Relaxed structures from a DFT study of the gas-phase reaction MoOF4 + Si(OH)(CH3)(OSiH3)2 → MoO(OSi(CH3)(OSiH3)2)F3 + HF; second reactant: a molecular model of a silanol beside a methyl, surface modeled: a low-k organosilicate

They can include metastable forms and fragments. Learned potentials proposed many of the starting structures.

A free molecule (1 C, 3 F, 9 H, 1 Mo, 4 O and 3 Si atoms, singlet), relaxed in ωB97X-D3(BJ):
21
pbc="F F F"
Mo -2.158 1.013 -0.2
C 1.917 1.892 0.57
H 1.59 2.768 -0.009
H 2.836 1.491 0.117
H 2.15 2.214 1.596
Si 0.598 0.623 0.58
O -0.858 1.231 1.112
O 1.015 -0.686 1.423
Si 0.375 -2.166 1.802
H 1.433 -2.922 2.513
H 0.007 -2.87 0.55
H -0.809 -1.996 2.674
O 0.085 0.206 -0.936
Si 0.367 -0.904 -2.144
H -0.675 -1.949 -2.099
H 0.353 -0.183 -3.435
H 1.707 -1.494 -1.896
F -1.549 2.547 -1.052
F -2.252 -0.799 0.259
F -2.589 0.417 -1.905
O -3.542 1.567 0.478

The reactants' complex (1 C, 4 F, 10 H, 1 Mo, 4 O and 3 Si atoms, singlet), relaxed in ωB97X-D3(BJ):
23
pbc="F F F"
Mo 1.971 0.217 -2.349
F 2.676 -1.35 -1.674
F 1.196 -0.758 -3.713
F 2.139 0.92 -0.632
F 0.756 1.564 -2.695
O 3.295 0.832 -3.087
C 0.95 -1.371 1.338
H 1.091 -2.416 1.022
H 0.672 -1.361 2.403
H 1.907 -0.843 1.222
Si -0.362 -0.572 0.333
O 0.07 -0.664 -1.29
H -0.622 -0.961 -1.893
O -0.623 0.973 0.73
Si 0.096 2.402 1.127
H 1.327 2.147 1.914
H 0.409 3.174 -0.096
H -0.874 3.155 1.961
O -1.788 -1.353 0.405
Si -3.247 -1.003 1.092
H -3.927 0.069 0.325
H -4.062 -2.24 1.061
H -3.051 -0.562 2.497
